Relaxed structures: Fm-3m SrO(100) on Cmcm MgTi2O5(110)

4 cells of SrO(100) on 1 of MgTi2O5(110), with [001] along [1-10]; the film is strained by +1.0% and −3.2% in the plane and +0.9% along its normal. The learned potential PET-MAD placed the film on the substrate, for up to three pairs of terminations. DFT then relaxed up to 6 Å on each side of the interface, with the rest of the substrate held and the rest of the film rigid, and the same atoms of each slab alone.

The interface (12 Mg, 88 O, 28 Sr and 24 Ti atoms), relaxed in r2SCAN+rVV10:
152
Lattice="5.1989 0 0 0 9.9689 0 0 0 50.4" pbc="T T F"
O 4.044 5.537 6.645
O 4.047 9.415 6.644
O 4.894 2.494 6.863
Mg 4.967 7.478 7.044
Ti 0.211 0.69 7.321
Ti 0.207 4.295 7.321
O 1.189 6.104 7.298
O 1.191 8.848 7.3
O 1.949 1.106 7.841
O 1.949 3.879 7.842
Ti 2.766 5.635 8.025
Ti 2.769 9.317 8.027
Mg 3.236 2.493 8.378
O 3.503 7.477 8.421
O 4.423 0.698 8.83
O 4.423 4.286 8.831
O 2.526 5.578 10.055
O 2.528 9.375 10.055
O 3.365 2.493 10.42
Mg 3.559 7.476 10.448
Ti 4.138 0.663 10.756
Ti 4.139 4.322 10.757
O 4.936 6.112 10.995
O 4.938 8.839 10.997
O 0.565 1.126 11.39
O 0.565 3.857 11.392
Ti 1.365 5.651 11.626
Ti 1.365 9.302 11.626
Mg 1.938 2.492 11.847
O 2.133 7.477 11.921
O 3 0.623 12.255
O 3 4.362 12.255
O 1.176 5.607 13.552
O 1.176 9.346 13.552
O 2.043 2.492 13.886
Mg 2.237 7.477 13.96
Ti 2.811 0.666 14.181
Ti 2.811 4.318 14.181
O 3.592 6.117 14.481
O 3.592 8.836 14.481
O 4.443 1.132 14.809
O 4.443 3.852 14.809
Ti 0.025 5.651 15.109
Ti 0.025 9.302 15.109
Mg 0.599 2.492 15.33
O 0.794 7.477 15.404
O 1.66 0.623 15.738
O 1.66 4.362 15.738
O 5.036 5.607 17.035
O 5.036 9.346 17.035
O 0.704 2.492 17.369
Mg 0.898 7.477 17.444
Ti 1.472 0.666 17.664
Ti 1.472 4.318 17.664
O 2.253 6.117 17.964
O 2.253 8.836 17.964
O 3.104 1.132 18.292
O 3.104 3.852 18.292
Ti 3.885 5.651 18.592
Ti 3.885 9.302 18.592
Mg 4.459 2.492 18.813
O 4.653 7.477 18.887
O 0.321 0.623 19.221
O 0.321 4.362 19.221
O 3.697 5.607 20.518
O 3.697 9.346 20.518
O 4.563 2.492 20.852
Mg 4.758 7.477 20.927
Ti 0.129 0.623 21.147
Ti 0.13 4.363 21.147
O 0.948 6.136 21.402
O 0.947 8.818 21.405
O 1.731 1.104 21.839
O 1.732 3.881 21.841
Mg 3.085 2.492 22.106
Ti 2.551 5.694 22.119
Ti 2.551 9.26 22.117
O 3.354 7.477 22.437
O 4.184 0.471 22.686
O 4.189 4.518 22.688
O 3.324 2.495 24.025
O 2.287 5.659 24.05
O 2.29 9.295 24.051
Ti 3.882 0.65 24.592
Ti 3.887 4.338 24.596
Mg 3.345 7.479 24.595
Mg 1.681 2.498 24.987
O 0.304 1.169 25.245
O 0.296 3.814 25.275
O 4.612 6.048 25.332
O 4.607 8.912 25.343
Ti 1.174 5.556 25.743
Ti 1.171 9.409 25.74
O 2.662 0.917 25.983
O 2.662 4.078 25.984
O 1.744 7.478 25.957
O 1.075 5.213 27.643
O 1.072 9.753 27.637
Sr 1.205 2.501 27.896
Sr 3.791 5.035 27.961
Sr 3.79 9.93 27.959
O 3.977 2.498 28.372
Sr 1.184 7.484 28.383
O 3.789 7.483 28.495
O 1.236 2.499 30.686
Sr 3.816 2.499 30.717
O 3.78 0.01 30.801
O 3.78 4.988 30.8
Sr 3.791 7.483 30.845
Sr 1.192 0.035 30.855
Sr 1.193 4.964 30.853
O 1.196 7.484 30.879
O 1.199 0.007 33.392
Sr 3.799 0.007 33.392
Sr 1.199 2.499 33.392
O 3.799 2.499 33.392
O 1.199 4.991 33.392
Sr 3.799 4.991 33.392
Sr 1.199 7.484 33.392
O 3.799 7.484 33.392
Sr 1.199 0.007 35.989
O 3.799 0.007 35.989
O 1.199 2.499 35.989
Sr 3.799 2.499 35.989
Sr 1.199 4.991 35.989
O 3.799 4.991 35.989
O 1.199 7.484 35.989
Sr 3.799 7.484 35.989
O 1.199 0.007 38.585
Sr 3.799 0.007 38.585
Sr 1.199 2.499 38.585
O 3.799 2.499 38.585
O 1.199 4.991 38.585
Sr 3.799 4.991 38.585
Sr 1.199 7.484 38.585
O 3.799 7.484 38.585
Sr 1.201 0.006 41.181
O 3.795 0.006 41.178
O 1.196 2.498 41.178
Sr 3.8 2.498 41.181
Sr 1.201 4.99 41.181
O 3.795 4.99 41.178
O 1.196 7.482 41.178
Sr 3.8 7.482 41.181
O 1.198 0.001 43.675
O 3.797 2.493 43.675
O 1.198 4.985 43.675
O 3.797 7.478 43.675
Sr 3.797 0.004 43.752
Sr 1.198 2.496 43.752
Sr 3.797 4.988 43.752
Sr 1.198 7.48 43.752

The strained slab of Fm-3m SrO(100) alone (28 O and 28 Sr atoms), relaxed in r2SCAN+rVV10:
56
Lattice="5.1989 0 0 0 9.9689 0 0 0 28.8" pbc="T T F"
O 1.202 0.007 6.717
Sr 3.801 0.008 6.655
Sr 1.202 2.5 6.655
O 3.801 2.499 6.717
O 1.202 4.992 6.717
Sr 3.801 4.992 6.655
Sr 1.202 7.484 6.655
O 3.801 7.484 6.717
Sr 1.202 0.009 9.219
O 3.801 0.009 9.192
O 1.202 2.501 9.192
Sr 3.801 2.501 9.219
Sr 1.202 4.993 9.219
O 3.801 4.993 9.192
O 1.202 7.485 9.192
Sr 3.801 7.485 9.219
O 1.203 0.01 11.804
Sr 3.802 0.01 11.804
Sr 1.203 2.502 11.804
O 3.802 2.502 11.804
O 1.203 4.994 11.804
Sr 3.802 4.994 11.804
Sr 1.203 7.486 11.804
O 3.802 7.486 11.804
Sr 1.203 0.01 14.4
O 3.802 0.01 14.4
O 1.203 2.502 14.4
Sr 3.802 2.502 14.4
Sr 1.203 4.994 14.4
O 3.802 4.994 14.4
O 1.203 7.486 14.4
Sr 3.802 7.486 14.4
O 1.203 0.01 16.997
Sr 3.802 0.01 16.997
Sr 1.203 2.502 16.997
O 3.802 2.502 16.997
O 1.203 4.994 16.997
Sr 3.802 4.994 16.997
Sr 1.203 7.486 16.997
O 3.802 7.486 16.997
Sr 1.204 0.009 19.593
O 3.799 0.009 19.59
O 1.199 2.501 19.59
Sr 3.804 2.501 19.593
Sr 1.204 4.993 19.593
O 3.799 4.993 19.59
O 1.199 7.485 19.59
Sr 3.804 7.485 19.593
O 1.201 0.004 22.087
O 3.801 2.496 22.087
O 1.201 4.988 22.087
O 3.801 7.48 22.087
Sr 3.801 0.006 22.163
Sr 1.202 2.499 22.163
Sr 3.801 4.991 22.163
Sr 1.202 7.483 22.163
